Relaxed point defects in CdLi4Ge2Te3S4 (C2)

Each is one defect in a periodic cell, named by the atoms that it adds and removes. Nearby atoms may have rearranged, and its site needn't be the most stable one. Unless it was free, the lattice is the bulk crystal's, which may come from another functional.

Li in place of one Cd atom (Cd3Ge8Li17S16Te12, charge -1), loosely relaxed in r2SCAN+rVV10:
56
Lattice="1.0772 5.9571 -8.959 1.0772 -5.9571 -8.959 -12.7351 0 -0.1263" pbc="T T T"
Li -1.814 0.201 -16.239
S -3.72 -1.268 -15.943
Ge -5.529 -0.073 -15.42
S -7.295 -1.189 -14.724
S -0.939 1.792 -14.664
Li -9.078 0.405 -14.3
Te -11.11 -1.472 -13.576
Te -4.75 1.54 -13.497
Li -6.835 -2.573 -12.826
Li -0.441 0.379 -12.798
Li -6.847 3.369 -12.823
S -8.573 1.742 -12.388
S -2.208 -1.197 -12.277
Ge -10.369 -3.085 -11.644
Ge -3.964 -0.07 -11.572
Ge -10.306 2.88 -11.627
S -5.77 -1.276 -11.051
S 0.621 1.647 -11.018
S 0.628 -4.302 -10.95
Li -7.634 0.247 -10.775
Li -1.19 -2.755 -10.732
Li -1.176 3.244 -10.715
Te -9.503 -1.493 -9.796
Te -9.577 4.479 -9.789
Te -3.124 -4.453 -9.732
Te -3.116 1.533 -9.738
Li -11.653 -5.634 -9.098
Cd -11.654 0.187 -9.083
Cd -5.289 -2.788 -9.02
Cd -5.289 3.198 -9.02
Te -7.46 -4.453 -8.316
Te -1.084 -1.492 -8.25
Te -7.469 1.536 -8.311
Te -0.998 4.483 -8.27
Li -9.398 -2.756 -7.316
Li -2.948 0.254 -7.27
Li -9.405 3.253 -7.342
S -11.212 -4.306 -7.106
S -4.811 -1.271 -6.995
S -11.197 1.658 -7.029
Ge -6.62 -0.07 -6.474
Ge -0.213 -3.089 -6.407
Ge -0.27 2.889 -6.421
S -8.379 -1.198 -5.77
S -2.006 1.754 -5.663
Li -10.145 0.378 -5.254
Li -3.75 -2.572 -5.224
Li -3.739 3.37 -5.223
Te 0.53 -1.478 -4.463
Te -5.834 1.537 -4.542
Li -1.501 0.406 -3.756
S -9.648 1.791 -3.388
S -3.287 -1.189 -3.325
Ge -5.049 -0.074 -2.623
S -6.857 -1.271 -2.102
Li -8.763 0.202 -1.817

Li in place of one Ge atom (Cd4Ge7Li17S16Te12, charge -3), loosely relaxed in r2SCAN+rVV10:
56
Lattice="1.0772 5.9571 -8.959 1.0772 -5.9571 -8.959 -12.7351 0 -0.1263" pbc="T T T"
Li -1.848 0.17 -16.216
S -3.741 -1.296 -15.994
Ge -5.509 -0.065 -15.411
S -7.212 -1.269 -14.697
S -1.237 1.667 -14.672
Li -8.934 0.361 -14.247
Te -11.113 -1.421 -13.568
Te -4.848 1.534 -13.452
Li -0.591 0.458 -12.875
Li -6.894 3.428 -12.844
Li -6.796 -2.569 -12.741
S -2.276 -1.23 -12.26
S -8.538 1.783 -12.33
Ge -10.342 2.959 -11.758
Ge -10.36 -3.038 -11.645
Ge -3.989 -0.059 -11.561
S 0.649 1.658 -11.06
S 0.605 -4.264 -10.985
S -5.769 -1.276 -10.956
Li -1.172 3.204 -10.877
Li -7.657 0.236 -10.759
Li -1.182 -2.619 -10.629
Te -9.541 -1.473 -9.779
Te -3.164 1.612 -9.778
Te -9.489 4.411 -9.786
Te -3.055 -4.446 -9.71
Cd -5.359 3.239 -9.11
Cd -11.519 -5.704 -9.007
Cd 0.88 0.154 -8.994
Cd -5.145 -2.771 -8.917
Te -7.381 -4.377 -8.282
Te -7.472 1.536 -8.323
Te -1.016 4.432 -8.337
Te -1.077 -1.524 -8.214
Li -2.817 0.269 -7.365
Li -9.505 -2.78 -7.287
Li -9.382 3.238 -7.31
S -11.174 1.667 -7.051
S -11.029 -4.481 -6.992
S -4.761 -1.168 -6.956
Ge -6.605 -0.026 -6.462
Li -0.308 -3.436 -6.4
Ge -0.212 2.911 -6.419
S -8.381 -1.146 -5.795
S -1.981 1.811 -5.683
Li -3.733 3.411 -5.254
Li -3.749 -2.617 -5.231
Li -10.241 0.338 -5.191
Te -12.183 -1.522 -4.697
Te -5.821 1.602 -4.544
Li -1.367 0.332 -3.844
S -3.283 -1.136 -3.372
S -9.648 1.813 -3.381
Ge -5.008 0.001 -2.627
S -6.869 -1.177 -2.157
Li -8.769 0.28 -1.756

Li in place of one Ge atom (Cd4Ge7Li17S16Te12, charge -2, atomic moments summing to 0.6 μB), loosely relaxed in r2SCAN+rVV10:
56
Lattice="1.0772 5.9571 -8.959 1.0772 -5.9571 -8.959 -12.7351 0 -0.1263" pbc="T T T"
Li -1.866 0.147 -16.272
S -3.713 -1.326 -15.946
Ge -5.492 -0.093 -15.399
S -1.255 1.843 -14.903
S -7.211 -1.276 -14.699
Li -8.931 0.36 -14.297
Te -11.094 -1.411 -13.578
Te -4.82 1.526 -13.443
Li -0.577 0.563 -13.038
Li -6.799 -2.58 -12.751
Li -6.88 3.413 -12.835
S -8.548 1.771 -12.376
S -2.196 -1.161 -12.272
Ge -10.345 2.94 -11.795
Ge -10.365 -3.023 -11.633
Ge -3.968 -0.076 -11.554
S 0.635 1.638 -11.117
S 0.598 -4.24 -10.959
S -5.746 -1.298 -10.97
Li -7.652 0.228 -10.788
Li -1.159 3.202 -10.821
Li -1.213 -2.664 -10.647
Te -9.549 -1.46 -9.754
Te -9.479 4.395 -9.827
Te -3.08 -4.483 -9.725
Te -3.11 1.538 -9.724
Cd -5.313 3.198 -9.055
Cd -11.515 -5.737 -9.028
Cd 0.942 0.184 -8.998
Cd -5.182 -2.806 -8.927
Te -7.385 -4.429 -8.279
Te -7.474 1.525 -8.333
Te -1.012 4.428 -8.316
Te -1.224 -1.399 -8.247
Li -9.449 -2.792 -7.274
Li -9.376 3.244 -7.338
Li -2.965 0.319 -7.174
S -11.175 1.665 -7.057
S -11.024 -4.455 -7.04
S -4.825 -1.203 -6.952
Ge -6.645 -0.032 -6.455
Ge -0.208 2.914 -6.4
Li -0.203 -3.432 -6.298
S -8.409 -1.147 -5.768
S -1.969 1.829 -5.621
Li -3.822 -2.562 -5.215
Li -10.23 0.368 -5.187
Li -3.731 3.398 -5.187
Te 0.541 -1.468 -4.567
Te -5.832 1.57 -4.533
Li -1.387 0.349 -3.792
S -3.266 -1.166 -3.354
S -9.656 1.823 -3.358
Ge -5.011 -0.041 -2.637
S -6.834 -1.246 -2.124
Li -8.735 0.252 -1.782

Cd in place of one S atom (Cd5Ge8Li16S15Te12, charge +2), loosely relaxed in r2SCAN+rVV10:
56
Lattice="1.0772 5.9571 -8.959 1.0772 -5.9571 -8.959 -12.7351 0 -0.1263" pbc="T T T"
Li -1.948 0.272 -16.131
S -3.783 -1.27 -15.964
Ge -5.572 -0.135 -15.328
S -7.297 -1.318 -14.679
S -0.733 1.72 -14.716
Li -9.006 0.085 -13.977
Te -4.754 1.544 -13.501
Te 1.481 -1.45 -13.395
Li -6.875 3.331 -12.872
Li -6.842 -2.63 -12.761
Li -0.561 0.427 -12.73
S -8.602 1.695 -12.357
S -2.301 -1.189 -12.276
Ge -10.412 -3.063 -11.657
Ge -10.374 2.842 -11.71
Ge -4.038 -0.061 -11.554
S -5.859 -1.269 -11.024
S 0.551 1.688 -11.003
S 0.51 -4.23 -10.944
Li -1.355 -2.676 -10.675
Li -7.668 0.263 -10.653
Li -1.317 3.184 -10.68
Te -9.46 4.381 -9.854
Te -3.15 -4.546 -9.682
Te -9.713 -1.509 -9.67
Te -3.184 1.45 -9.657
Cd -5.184 -2.81 -9.127
Cd -5.313 3.152 -9.012
Cd 0.847 0.286 -8.917
Te -7.584 -4.573 -8.312
Te -1.192 -1.466 -8.203
Te -7.487 1.534 -8.235
Te -1.157 4.487 -8.192
Cd -10.337 -3.585 -7.686
Li -7.586 -1.968 -7.744
Li -9.418 3.225 -7.337
Li -3.142 0.186 -7.173
S -5.039 -1.373 -6.951
S -11.233 1.701 -7.026
Ge -0.062 -3.113 -6.523
Ge -0.303 2.865 -6.37
Ge -6.664 0.06 -6.294
S -8.454 -1.137 -5.744
S -2.082 1.78 -5.687
Li -3.608 -2.62 -5.297
Li -10.228 0.402 -5.253
Li -3.777 3.421 -5.232
Te 0.538 -1.491 -4.515
Te -5.791 1.573 -4.404
Li -1.576 0.387 -3.809
S -9.723 1.802 -3.368
S -3.284 -1.249 -3.326
Ge -5.049 -0.17 -2.593
S -6.87 -1.348 -2.113
Li -8.715 0.182 -1.94
Cd -0.107 -0.142 -0.354

Cd in place of one S atom (Cd5Ge8Li16S15Te12, charge +4), loosely relaxed in r2SCAN+rVV10:
56
Lattice="1.0772 5.9571 -8.959 1.0772 -5.9571 -8.959 -12.7351 0 -0.1263" pbc="T T T"
S -3.599 -1.207 -15.969
Ge -5.526 -0.148 -15.447
Cd -1.25 -0.521 -14.995
S -7.166 -1.417 -14.824
S -1.104 1.997 -14.489
Li -8.827 0.067 -14.152
Te -11.071 -1.385 -13.569
Te -4.806 1.519 -13.529
Li -6.754 -2.65 -12.85
Li -6.821 3.392 -12.741
S -2.111 -1.16 -12.507
Li -0.38 0.582 -12.495
S -8.498 1.669 -12.502
Ge -3.914 -0.081 -11.698
Ge -10.211 2.803 -11.745
Ge -10.255 -2.989 -11.604
S -5.686 -1.293 -11.175
S 0.632 -4.133 -10.964
S -5.479 4.5 -11.018
S 0.691 1.821 -10.866
Li -1.289 -2.72 -10.842
Li -7.54 0.245 -10.795
Li -1.225 3.245 -10.717
Te -9.217 4.403 -9.998
Te -9.443 -1.458 -9.725
Te -2.932 1.309 -9.738
Te -3.02 -4.431 -9.624
Cd -5.268 -2.732 -9.166
Cd -11.539 0.225 -9.052
Cd -5.116 3.082 -8.95
Te -1.262 -1.189 -8.45
Te -7.395 -4.556 -8.39
Te -7.246 1.433 -8.306
Te -0.869 4.562 -8.234
Li -9.223 3.147 -7.525
Li -9.049 -2.698 -7.317
Li -4.171 -4.497 -7.097
S -4.793 -1.433 -6.962
Li -3.161 0.301 -7.003
S -11.046 1.666 -7.02
Ge -0.575 -2.728 -6.492
Ge -6.552 -0.165 -6.405
Ge -0.065 2.887 -6.399
S -1.937 1.911 -5.751
S -8.336 -1.212 -5.684
Li -9.988 0.464 -5.247
Li -3.929 3.174 -5.211
Li -3.959 -2.381 -4.93
Te -12.048 -1.502 -4.729
Te -5.806 1.417 -4.447
Li -1.362 0.549 -3.874
S -3.031 -1.061 -3.252
S -9.616 1.824 -3.347
Ge -4.864 -0.09 -2.518
Li -8.378 0.218 -2
Cd -12.564 -0.096 -0.7

Cd in place of one S atom (Cd5Ge8Li16S15Te12, charge -2), loosely relaxed in r2SCAN+rVV10:
56
Lattice="1.0772 5.9571 -8.959 1.0772 -5.9571 -8.959 -12.7351 0 -0.1263" pbc="T T T"
Li -2.106 -0.645 -16.627
Ge -5.564 -0.139 -15.492
S -7.38 -1.122 -14.713
Cd -1.257 1.082 -14.549
Li -9.144 0.483 -14.393
Te -4.662 1.367 -13.536
Te 1.566 -1.357 -13.429
Li -6.793 -2.569 -12.867
S -8.563 1.818 -12.505
Li -0.496 -0.051 -12.192
S -2.319 -1.579 -12.099
Ge -10.29 3.013 -11.808
Ge -10.323 -3.026 -11.695
Ge -3.972 -0.256 -11.534
S 0.596 -4.219 -11.061
S 0.713 1.747 -11.055
Li -7.575 0.201 -11.033
S -5.763 -1.413 -10.933
Li -1.231 3.159 -10.943
Li -1.256 -2.829 -10.34
Te -9.424 -1.433 -9.894
Te -9.435 4.532 -9.896
Te -3.137 1.471 -9.801
Cd -5.437 3.093 -9.361
Cd -11.567 -5.698 -9.181
Cd -11.385 0.442 -9.057
Cd -5.106 -2.779 -8.796
Te -2.809 -4.288 -8.653
Te -7.549 1.455 -8.576
Te -7.356 -4.475 -8.402
Te -0.876 4.339 -8.419
Te -0.809 -1.148 -8.309
Li -9.325 -2.705 -7.45
Li -9.212 3.315 -7.425
Li -2.891 0.233 -7.284
S -11.136 -4.21 -7.21
S -5.107 4.297 -7.06
S -11.027 1.844 -6.94
S -4.826 -1.185 -6.82
Ge -6.652 0.09 -6.562
Ge -0.368 -3.094 -6.499
Ge -0.184 2.952 -6.397
S -8.384 -1.138 -5.899
S -1.967 1.841 -5.741
Li -10.069 0.415 -5.234
Li -3.836 3.286 -5.22
Te -12.118 -1.352 -4.717
Te -5.928 1.588 -4.628
Li -4.948 -1.685 -4.41
Li -7.936 -2.566 -4.035
Li -1.432 0.418 -3.882
S -9.609 1.821 -3.381
S -3.198 -0.918 -3.074
S -6.693 -1.352 -2.371
Ge -4.956 0.362 -2.276
Li -8.523 0.177 -1.965

Cd in place of one S atom (Cd5Ge8Li16S15Te12, charge +1, atomic moments summing to 0.6 μB), loosely relaxed in r2SCAN+rVV10:
56
Lattice="1.0772 5.9571 -8.959 1.0772 -5.9571 -8.959 -12.7351 0 -0.1263" pbc="T T T"
Li -1.892 0.249 -16.147
S -3.734 -1.289 -15.942
Ge -5.523 -0.122 -15.355
S -7.269 -1.28 -14.699
S -0.842 1.758 -14.673
Li -9.037 0.168 -14.167
Te -4.758 1.542 -13.495
Te 1.504 -1.435 -13.412
Li -6.898 3.315 -12.857
Li -6.842 -2.588 -12.762
Li -0.574 0.421 -12.742
S -8.634 1.657 -12.407
S -2.3 -1.198 -12.251
Ge -10.427 -3.07 -11.66
Ge -10.374 2.832 -11.708
Ge -4.041 -0.063 -11.54
S 0.521 -4.273 -10.985
S -5.857 -1.266 -10.998
S 0.559 1.655 -11
Li -1.294 -2.683 -10.672
Li -7.725 0.238 -10.669
Li -1.274 3.195 -10.718
Te -9.455 4.338 -9.853
Te -3.094 -4.543 -9.695
Te -3.185 1.496 -9.684
Te -9.726 -1.553 -9.634
Cd -5.188 -2.851 -9.109
Cd -5.327 3.18 -9.017
Cd 0.833 0.257 -8.896
Te -7.459 -4.573 -8.347
Te -1.223 -1.48 -8.195
Te -7.49 1.545 -8.24
Te -1.12 4.468 -8.23
Cd -10.476 -3.806 -7.828
Li -7.638 -2.007 -7.706
Li -9.414 3.232 -7.321
Li -3.127 0.211 -7.219
S -5.023 -1.334 -6.96
S -11.23 1.695 -7.014
Ge -0.104 -3.109 -6.445
Ge -0.304 2.874 -6.377
Ge -6.655 0.075 -6.297
S -8.437 -1.11 -5.709
S -2.074 1.769 -5.696
Li -3.676 -2.601 -5.292
Li -10.243 0.397 -5.223
Li -3.754 3.406 -5.21
Te 0.5 -1.447 -4.434
Te -5.792 1.596 -4.407
Li -1.583 0.382 -3.808
S -9.706 1.826 -3.364
S -3.304 -1.243 -3.343
Ge -5.049 -0.148 -2.594
S -6.875 -1.325 -2.121
Li -8.748 0.174 -1.931
Cd 0.012 -0.019 -0.128

Cd in place of one S atom (Cd5Ge8Li16S15Te12, charge +3, atomic moments summing to 0.6 μB), loosely relaxed in r2SCAN+rVV10:
56
Lattice="1.0772 5.9571 -8.959 1.0772 -5.9571 -8.959 -12.7351 0 -0.1263" pbc="T T T"
S -3.626 -1.218 -15.991
Ge -5.524 -0.114 -15.456
Cd -1.301 -0.487 -15.028
S -7.183 -1.366 -14.823
S -1.073 1.973 -14.506
Li -8.848 0.109 -14.124
Te -11.084 -1.391 -13.564
Te -4.777 1.547 -13.55
Li -6.764 -2.635 -12.862
Li -6.808 3.411 -12.762
S -2.127 -1.172 -12.503
Li -0.423 0.601 -12.514
S -8.492 1.715 -12.483
Ge -3.905 -0.052 -11.695
Ge -10.227 2.846 -11.745
Ge -10.256 -2.994 -11.606
S -5.696 -1.259 -11.187
S 0.625 -4.136 -10.978
S -5.577 4.584 -11.009
S 0.706 1.786 -10.863
Li -1.262 -2.66 -10.789
Li -7.539 0.276 -10.798
Li -1.211 3.22 -10.747
Te -9.258 4.409 -9.943
Te -2.957 1.364 -9.767
Te -9.411 -1.452 -9.739
Te -3.041 -4.402 -9.642
Cd -5.256 -2.674 -9.166
Cd -11.573 0.181 -9.04
Cd -5.093 3.075 -9.025
Te -7.383 -4.485 -8.371
Te -1.092 -1.419 -8.311
Te -7.257 1.457 -8.309
Te -0.908 4.524 -8.224
Li -9.232 3.138 -7.489
Li -9.104 -2.682 -7.301
Li -3.004 0.236 -7.163
Li -4.143 -4.42 -7.081
S -4.77 -1.382 -6.968
S -11.044 1.65 -7.012
Ge -0.24 -3.116 -6.511
Ge -6.547 -0.13 -6.419
Ge -0.075 2.855 -6.386
S -1.938 1.855 -5.754
S -8.326 -1.192 -5.7
Li -10.082 0.373 -5.214
Li -3.909 3.164 -5.223
Li -3.862 -2.359 -4.978
Te -12.131 -1.519 -4.694
Te -5.819 1.446 -4.46
Li -1.393 0.508 -3.855
S -9.623 1.826 -3.384
S -3.093 -1.056 -3.216
Ge -4.925 -0.063 -2.516
Li -8.477 0.255 -1.944
Cd -12.611 -0.068 -0.651

Cd in place of one S atom (Cd5Ge8Li16S15Te12, charge -1, atomic moments summing to 0.5 μB), loosely relaxed in r2SCAN+rVV10:
56
Lattice="1.0772 5.9571 -8.959 1.0772 -5.9571 -8.959 -12.7351 0 -0.1263" pbc="T T T"
Li -2.189 -0.757 -16.786
Ge -5.557 -0.146 -15.502
Cd -1.364 1.302 -14.932
S -7.354 -1.096 -14.658
Li -9.082 0.505 -14.33
Te -11.09 -1.386 -13.582
Te -4.519 1.367 -13.593
Li -6.784 -2.583 -12.856
Li -0.432 0.08 -12.431
S -8.55 1.818 -12.426
S -2.212 -1.471 -12.116
Ge -10.337 -3.024 -11.664
Ge -10.281 2.988 -11.699
Ge -3.906 -0.203 -11.528
S 0.583 -4.218 -11.031
S -5.721 -1.367 -11.001
Li -7.577 0.181 -10.996
S 0.667 1.74 -11.044
Li -1.236 3.213 -10.828
Li -1.287 -2.829 -10.327
Te -9.452 -1.424 -9.874
Te -9.43 4.536 -9.824
Te -3.127 1.479 -9.737
Cd -5.452 3.069 -9.36
Cd -11.516 -5.63 -9.123
Cd -11.523 0.335 -9.065
Cd -5.23 -2.744 -8.866
Te -3.003 -4.379 -8.807
Te -7.578 1.454 -8.562
Te -7.393 -4.491 -8.402
Te -0.84 4.423 -8.355
Te -0.892 -1.29 -8.158
Li -9.265 -2.668 -7.428
Li -9.228 3.308 -7.349
Li -2.929 0.22 -7.218
S -11.072 -4.161 -7.123
S -11.047 1.782 -6.995
S -5.14 4.246 -7.033
S -4.856 -1.214 -6.869
Ge -6.66 0.08 -6.575
Ge -0.159 2.928 -6.398
Ge -0.24 -3.078 -6.303
S -8.372 -1.138 -5.859
S -1.96 1.856 -5.735
Li -10.05 0.438 -5.252
Li -3.799 3.313 -5.188
Te -12.079 -1.332 -4.608
Te -5.9 1.575 -4.645
Li -5.002 -1.743 -4.495
Li -7.907 -2.59 -4.018
Li -1.455 0.42 -3.873
S -9.629 1.825 -3.375
S -3.204 -1.024 -3.21
S -6.691 -1.34 -2.36
Ge -4.922 0.28 -2.409
Li -8.545 0.171 -1.974

Cd in place of one Te atom (Cd5Ge8Li16S16Te11, charge +2), loosely relaxed in r2SCAN+rVV10:
56
Lattice="1.0772 5.9571 -8.959 1.0772 -5.9571 -8.959 -12.7351 0 -0.1263" pbc="T T T"
Li -1.93 0.21 -16.115
S -3.721 -1.387 -15.837
Ge -5.543 -0.162 -15.333
S -7.369 -1.201 -14.69
S -1.019 1.927 -14.731
Li -9.118 0.536 -14.416
Te 1.621 -1.56 -13.571
Te -4.742 1.435 -13.386
Li -0.402 0.434 -12.964
Li -6.844 -2.617 -12.836
Li -6.79 3.326 -12.76
S -8.593 1.778 -12.413
S -2.058 -1.218 -12.266
Ge -10.313 -3.129 -11.756
Ge -10.317 2.978 -11.769
Ge -3.898 -0.23 -11.563
S 0.608 1.734 -11.177
S 0.605 -4.262 -11.028
S -5.68 -1.431 -11.03
Li -7.514 0.194 -10.921
Li -1.239 -2.817 -10.761
Li -1.243 3.179 -10.682
Te -9.423 -1.579 -9.886
Te -9.529 4.435 -9.781
Te -3.058 -4.494 -9.62
Te -2.97 1.243 -9.606
Cd -11.083 0.52 -9.425
Cd 1.078 -5.738 -8.967
Cd -5.216 3.192 -8.998
Cd -5.257 -2.871 -8.943
Te -7.35 1.42 -8.34
Te -1.112 4.46 -8.268
Te -7.417 -4.501 -8.219
Cd -1.69 -0.599 -7.612
Li -9.397 -2.732 -7.355
Li -9.303 3.141 -7.311
S -11.397 -4.043 -7.194
S -11.175 1.52 -7.136
S -4.687 -1.291 -6.962
Li -4.074 1.08 -7.004
Ge -0.449 -2.769 -6.544
Ge -0.2 2.811 -6.537
Ge -6.583 -0.171 -6.438
S -1.926 1.503 -5.876
S -8.306 -1.304 -5.751
Li -10.027 0.324 -5.318
Li -3.867 -2.616 -5.114
Li -3.628 3.317 -5.133
Te -12.153 -1.353 -4.663
Te -5.795 1.484 -4.525
Li -1.485 0.321 -3.773
S -9.619 1.69 -3.414
S -3.247 -1.235 -3.287
Ge -4.967 -0.084 -2.575
S -6.757 -1.315 -2.049
Li -8.676 0.201 -1.749

Cd in place of one Te atom (Cd5Ge8Li16S16Te11, charge +4), loosely relaxed in r2SCAN+rVV10:
56
Lattice="1.0772 5.9571 -8.959 1.0772 -5.9571 -8.959 -12.7351 0 -0.1263" pbc="T T T"
Li -1.997 0.215 -16.125
S -3.773 -1.356 -15.896
Ge -5.59 -0.139 -15.444
S -0.913 1.949 -14.817
S -7.353 -1.211 -14.698
Li -9.035 0.412 -14.193
Te -4.755 1.519 -13.597
Te -11.039 -1.474 -13.477
Li -0.392 0.437 -12.986
Li -6.838 -2.637 -12.848
Li -6.719 3.343 -12.815
S -2.124 -1.183 -12.533
S -8.502 1.831 -12.298
Ge -3.956 -0.203 -11.841
Ge -10.296 -3.086 -11.53
S 0.665 1.944 -11.252
Ge -10.068 2.752 -11.182
S -5.656 -1.406 -11.122
S -5.541 4.438 -11.051
Li -1.319 -2.696 -10.903
Li -7.452 0.168 -10.828
S 0.609 -4.149 -10.718
Li -1.129 3.38 -10.622
Te -3.065 1.417 -9.903
Te -9.499 -1.386 -9.773
Te -3.024 -4.556 -9.715
Te -9.414 4.623 -9.67
Cd 1.03 0.24 -9.337
Cd -5.227 -2.903 -9.071
Te -1.611 -0.775 -8.886
Cd -5.512 3.194 -8.871
Cd 1.021 -5.742 -8.755
Te -7.431 -4.541 -8.389
Te -7.481 1.355 -8.284
Te -1.12 4.472 -8.121
Li -9.25 -2.743 -7.388
Li -9.306 3.128 -7.25
S -11.301 1.476 -7.063
S -4.863 -1.374 -7.029
Li -3.518 0.571 -6.99
S -11.176 -4.117 -6.918
Ge -6.667 -0.234 -6.418
Cd -0.403 -0.364 -6.271
Ge -0.176 2.953 -6.304
Ge -0.148 -2.945 -6.12
S -8.444 -1.301 -5.699
S -1.855 1.648 -5.516
Li -9.892 0.532 -5.269
Li -3.799 -2.563 -5.236
Li -3.871 3.243 -5.212
Te -5.843 1.385 -4.52
S -3.14 -1.257 -3.379
Li -1.695 0.606 -3.347
S -9.642 1.732 -3.277
Ge -4.91 -0.182 -2.619
Li -8.414 0.149 -1.916

Cd in place of one Te atom (Cd5Ge8Li16S16Te11, charge -2), loosely relaxed in r2SCAN+rVV10:
56
Lattice="1.0772 5.9571 -8.959 1.0772 -5.9571 -8.959 -12.7351 0 -0.1263" pbc="T T T"
Li -1.815 0.425 -16.137
Ge -5.487 -0.064 -15.527
S -7.252 -1.178 -14.794
S -0.883 1.706 -14.391
Li -9.029 0.362 -14.227
Te -4.821 1.557 -13.575
Te -11.108 -1.435 -13.493
Li -6.993 3.25 -12.994
Li -6.78 -2.577 -12.891
Li -0.434 0.362 -12.555
S -2.337 -1.138 -12.516
S -8.636 1.706 -12.297
Ge -10.288 -3.053 -11.592
Ge -4.043 -0.054 -11.648
Ge -10.333 2.96 -11.647
Li -1.354 -3.032 -11.542
S -5.87 4.352 -11.286
S -5.814 -1.271 -11.063
S 0.649 -4.268 -10.939
S 0.622 1.796 -10.927
Li -7.643 0.243 -10.715
Li -1.263 3.241 -10.737
Te -9.525 -1.45 -9.744
Te -3.146 1.442 -9.737
Te -9.481 4.486 -9.746
Te -2.68 -3.797 -9.348
Cd -5.389 3.148 -9.169
Cd -11.62 -5.771 -8.988
Cd -5.168 -2.66 -8.977
Cd 0.833 0.177 -8.947
Cd -0.993 -1.708 -8.723
Te -7.333 -4.417 -8.439
Te -7.443 1.473 -8.271
Te -1.117 4.488 -8.217
Li -9.348 -2.815 -7.365
Li -9.348 3.196 -7.329
Li -3.141 0.442 -7.164
S -4.767 4.741 -7.201
S -11.165 -4.345 -6.965
S -11.232 1.706 -7.023
S -4.785 -1.257 -6.859
Ge -0.349 -3.057 -6.451
Ge -6.591 -0.031 -6.339
Ge -0.26 2.939 -6.341
S -8.411 -1.175 -5.818
S -2.013 1.82 -5.551
Li -3.935 3.376 -5.398
Li -10.125 0.425 -5.254
Li -3.687 -2.612 -5.055
Te -12.087 -1.445 -4.625
Te -5.84 1.537 -4.432
Li -1.407 0.243 -3.756
S -9.604 1.801 -3.366
S -3.247 -1.153 -3.254
Ge -5.068 -0.131 -2.245
Li -8.598 0.094 -1.914

Cd in place of one Te atom (Cd5Ge8Li16S16Te11, charge -4), loosely relaxed in r2SCAN+rVV10:
56
Lattice="1.0772 5.9571 -8.959 1.0772 -5.9571 -8.959 -12.7351 0 -0.1263" pbc="T T T"
Li -1.891 0.207 -16.476
S -3.751 -1.255 -16.013
Ge -5.506 -0.01 -15.437
S -1 1.491 -14.786
S -7.215 -1.19 -14.7
Li -8.98 0.41 -14.304
Te 1.595 -1.323 -13.473
Te -4.728 1.634 -13.518
Li -6.683 -2.576 -12.823
Li -0.59 0.381 -12.755
Li -7.005 3.401 -12.792
S -8.545 1.666 -12.365
S -2.324 -1.213 -12.254
Ge -10.492 2.841 -11.991
Ge -10.334 -2.921 -11.653
Ge -4.029 0 -11.573
S -5.792 -1.239 -10.993
S 0.611 1.381 -10.952
S 0.595 -4.073 -10.95
Li -0.967 3.12 -10.878
Li -7.682 0.247 -10.746
Li -1.344 -2.654 -10.581
Te -3.162 -4.6 -9.958
Te -3.204 1.676 -9.777
Te -9.62 4.34 -9.83
Te -9.528 -1.443 -9.703
Cd -11.578 -5.749 -9.169
Cd -5.494 3.261 -9.126
Cd -5.105 -2.836 -9.03
Cd 0.888 0.112 -8.815
Te -1.059 4.476 -8.417
Te -7.413 -4.34 -8.298
Te -7.53 1.512 -8.312
Te -1.165 -1.606 -8.136
Li -9.35 3.338 -7.362
Li -2.925 0.27 -7.302
Li -9.438 -2.764 -7.25
S -11.162 -4.38 -7.106
S -11.178 1.801 -7.078
S -4.806 -1.263 -6.987
Ge -0.235 3.018 -6.466
Ge -6.637 -0.059 -6.447
Ge -0.202 -3.15 -6.033
S -8.474 -1.123 -5.767
S -2.07 1.97 -5.813
Li -3.367 -2.539 -5.25
Li -10.211 0.52 -5.226
Li -3.887 3.432 -5.243
Cd 0.417 -0.963 -4.452
Te -5.798 1.465 -4.51
Li -1.6 0.866 -3.804
S -2.138 -1.319 -3.662
S -9.62 1.936 -3.368
Ge -5.011 -0.586 -2.802
S -7.194 -1.224 -2.069
Li -8.984 0.254 -1.751

Cd in place of one Te atom (Cd5Ge8Li16S16Te11, charge +1, atomic moments summing to 0.6 μB), loosely relaxed in r2SCAN+rVV10:
56
Lattice="1.0772 5.9571 -8.959 1.0772 -5.9571 -8.959 -12.7351 0 -0.1263" pbc="T T T"
Li -1.91 0.196 -16.182
S -3.722 -1.366 -15.887
Ge -5.529 -0.139 -15.373
S -7.331 -1.206 -14.705
S -1.046 1.834 -14.694
Li -9.088 0.442 -14.316
Te 1.599 -1.516 -13.505
Te -4.754 1.479 -13.443
Li -0.473 0.401 -12.885
Li -6.826 -2.616 -12.848
Li -6.797 3.355 -12.776
S -8.561 1.765 -12.379
S -2.163 -1.232 -12.271
Ge -10.331 -3.097 -11.687
Ge -10.306 2.932 -11.73
Ge -3.973 -0.175 -11.572
S 0.604 1.728 -11.157
S 0.594 -4.261 -10.981
S -5.764 -1.376 -11.041
Li -7.62 0.197 -10.821
Li -1.223 -2.749 -10.735
Li -1.251 3.19 -10.721
Te -9.51 -1.539 -9.8
Te -9.486 4.451 -9.8
Te -3.056 1.347 -9.671
Te -3.082 -4.451 -9.649
Cd -11.518 0.323 -9.304
Cd -11.631 -5.77 -9.068
Cd -5.292 -2.834 -8.987
Cd -5.234 3.175 -9.032
Te -7.433 -4.489 -8.259
Te -7.375 1.452 -8.336
Te -1.081 4.434 -8.267
Cd -1.157 -0.652 -7.875
Li -9.262 3.189 -7.35
Li -9.397 -2.78 -7.295
S -11.334 -4.192 -7.088
S -11.09 1.636 -7.13
S -4.77 -1.311 -6.971
Li -3.839 0.88 -7.048
Ge -0.419 -2.923 -6.498
Ge -6.624 -0.151 -6.451
Ge -0.158 2.83 -6.489
S -1.853 1.503 -5.866
S -8.371 -1.248 -5.734
Li -10.09 0.379 -5.302
Li -3.574 3.305 -5.207
Li -3.819 -2.578 -5.148
Te -12.149 -1.415 -4.653
Te -5.775 1.52 -4.576
Li -1.443 0.337 -3.784
S -9.639 1.741 -3.389
S -3.241 -1.184 -3.3
Ge -4.977 -0.041 -2.609
S -6.761 -1.271 -2.071
Li -8.67 0.227 -1.788
